Relaxed crystal structures

ScRu3Ge (Pnma), relaxed in r2SCAN:
{"group": "Pnma", "cell": {"a": 6.206, "b": 3.981, "c": 12.226}, "sites": [["Sc", "4c", 0.0604, 0.25, 0.1945], ["Ru", "4c", 0.2443, 0.25, 0.8813], ["Ru", "4c", 0.3562, 0.25, 0.511], ["Ru", "4c", 0.46, 0.25, 0.0636], ["Ge", "4c", 0.1295, 0.25, 0.6837]]}

ScRu3Ge (Fm-3m), relaxed in r2SCAN:
{"group": "Fm-3m", "cell": {"a": 12.258}, "sites": [["Sc", "24e", 0.2239, 0, 0], ["Ge", "24d", 0, 0.25, 0.25], ["Ru", "32f", 0.1735, 0.1735, 0.1735], ["Ru", "32f", 0.3795, 0.3795, 0.3795], ["Ru", "4a", 0, 0, 0], ["Ru", "4b", 0.5, 0.5, 0.5]]}

ScRu3Ge (P-6), relaxed in r2SCAN:
{"group": "P-6", "cell": {"a": 7.045, "c": 26.936}, "sites": [["Sc", "3j", 0.6031, 0.0011, 0], ["Ge", "1a", 0, 0, 0], ["Ru", "6l", 0.2533, -0.0006, 0.0632], ["Ge", "2h", "1/3", "2/3", 0.0617], ["Ge", "2i", "2/3", "1/3", 0.0617], ["Sc", "6l", 0.601, 0.0002, 0.1271], ["Ge", "2g", 0, 0, 0.1267], ["Ru", "6l", 0.2488, -0.0003, 0.1904], ["Ge", "2h", "1/3", "2/3", 0.191], ["Ge", "2i", "2/3", "1/3", 0.1898], ["Sc", "6l", 0.598, 0.9999, 0.254], ["Ge", "2g", 0, 0, 0.2575], ["Ru", "6l", 0.1955, 0.9588, 0.3339], ["Ru", "6l", 0.6227, 0.1059, 0.3455], ["Ge", "2h", "1/3", "2/3", 0.3383], ["Ru", "2g", 0, 0, 0.4144], ["Ru", "6l", 0.4245, 0.1392, 0.4224], ["Ru", "6l", 0.5741, 0.8568, 0.4208], ["Ru", "1d", "1/3", "2/3", 0.5], ["Ru", "3k", 0.1865, 0.9538, 0.5], ["Ru", "3k", 0.6192, 0.094, 0.5]]}

ScRu3Ge (P21/m), relaxed in r2SCAN:
{"group": "P2_1/m", "cell": {"a": 6.278, "b": 3.92, "c": 12.642, "beta": 101.94}, "sites": [["Ru", "2e", 0.8698, 0.75, 0.0229], ["Ru", "2e", 0.581, 0.25, 0.077], ["Ru", "2e", 0.2983, 0.75, 0.1094], ["Ru", "2e", -0.0036, 0.25, 0.158], ["Ru", "2e", 0.7288, 0.75, 0.211], ["Sc", "2e", 0.4531, 0.25, 0.2803], ["Ge", "2e", 0.1375, 0.75, 0.2769], ["Sc", "2e", 0.9914, 0.25, 0.3923], ["Ge", "2e", 0.6851, 0.75, 0.4126], ["Ru", "2e", 0.3294, 0.75, 0.4699]]}

ScRu3Ge (P2/m), relaxed in r2SCAN:
{"group": "P2/m", "cell": {"a": 6.326, "b": 3.939, "c": 12.443, "beta": 101.6}, "sites": [["Ru", "1a", 0, 0, 0], ["Ru", "2n", 0.3183, 0.5, 0.0407], ["Ru", "2m", 0.6521, 0, 0.0876], ["Ru", "2n", 0.9673, 0.5, 0.1394], ["Sc", "2m", 0.3011, 0, 0.2134], ["Ge", "2n", 0.6176, 0.5, 0.2124], ["Sc", "2m", 0.8569, 0, 0.3411], ["Ge", "2n", 0.1655, 0.5, 0.3372], ["Ru", "2n", 0.5686, 0.5, 0.4072], ["Ru", "2m", 0.3004, 0, 0.4628], ["Ru", "1f", 0, 0.5, 0.5]]}

ScRu3Ge (P21/m), relaxed in r2SCAN:
{"group": "P2_1/m", "cell": {"a": 7.366, "b": 3.026, "c": 6.968, "beta": 103.75}, "sites": [["Sc", "2e", 0.3366, 0.25, 0.3509], ["Ge", "2e", 0.7494, 0.25, -0.0003], ["Ru", "2e", 0.8513, 0.25, 0.4297], ["Ru", "2e", 0.5841, 0.75, 0.187], ["Ru", "2e", 0.9972, 0.75, 0.1831]]}

ScPd3Ge (P21/m), relaxed in r2SCAN:
{"group": "P2_1/m", "cell": {"a": 5.485, "b": 4.391, "c": 6.893, "beta": 102.19}, "sites": [["Sc", "2e", 0.2851, 0.25, 0.3177], ["Ge", "2e", 0.7229, 0.25, 0.0964], ["Pd", "2e", 0.8288, 0.25, 0.4612], ["Pd", "2e", 0.5593, 0.75, 0.2522], ["Pd", "2e", 1.0041, 0.75, 0.1362]]}

ScRu3Ge (P21/m), relaxed in r2SCAN:
{"group": "P2_1/m", "cell": {"a": 6.471, "b": 3.863, "c": 6.351, "beta": 100.92}, "sites": [["Sc", "2e", 0.2112, 0.25, 0.2017], ["Ge", "2e", 0.7673, 0.25, 0.1316], ["Ru", "2e", 0.6304, 0.25, 0.4795], ["Ru", "2e", 0.5275, 0.75, 0.177], ["Ru", "2e", 0.9258, 0.75, 0.3916]]}

ScRu3Ge (P4/nmm), relaxed in r2SCAN:
{"group": "P4/nmm", "origin": 2, "cell": {"a": 3.915, "c": 10.219}, "sites": [["Ru", "4f", 0.75, 0.25, 0.1756], ["Ru", "2c", 0.25, 0.25, 0.001], ["Ge", "2c", 0.25, 0.25, 0.3364], ["Sc", "2c", 0.25, 0.25, 0.6217]]}

ScRu3Ge (P21/m), relaxed in r2SCAN:
{"group": "P2_1/m", "cell": {"a": 6.285, "b": 3.984, "c": 12.218, "beta": 96.89}, "sites": [["Ru", "2e", 0.8598, 0.25, 0.0231], ["Ru", "2e", 0.5593, 0.75, 0.0615], ["Ru", "2e", 0.2604, 0.25, 0.1136], ["Ru", "2e", 0.983, 0.75, 0.1679], ["Sc", "2e", 0.6917, 0.25, 0.2313], ["Ge", "2e", 0.3781, 0.75, 0.2362], ["Sc", "2e", 0.1972, 0.25, 0.3517], ["Ge", "2e", 0.8924, 0.75, 0.3657], ["Ru", "2e", 0.5261, 0.75, 0.4361], ["Ru", "2e", 0.8234, 0.25, 0.4752]]}

ScRh3Ge (Pnma), relaxed in r2SCAN:
{"group": "Pnma", "cell": {"a": 6.287, "b": 4.057, "c": 11.959}, "sites": [["Sc", "4c", 0.0597, 0.25, 0.1834], ["Rh", "4c", 0.2407, 0.25, 0.8748], ["Rh", "4c", 0.3574, 0.25, 0.5204], ["Rh", "4c", 0.4573, 0.25, 0.0742], ["Ge", "4c", 0.118, 0.25, 0.6819]]}

ScRh3Ge (P4/nmm), relaxed in r2SCAN:
{"group": "P4/nmm", "origin": 2, "cell": {"a": 3.906, "c": 10.286}, "sites": [["Rh", "4f", 0.75, 0.25, 0.1846], ["Rh", "2c", 0.25, 0.25, 0.0051], ["Ge", "2c", 0.25, 0.25, 0.3396], ["Sc", "2c", 0.25, 0.25, 0.6198]]}
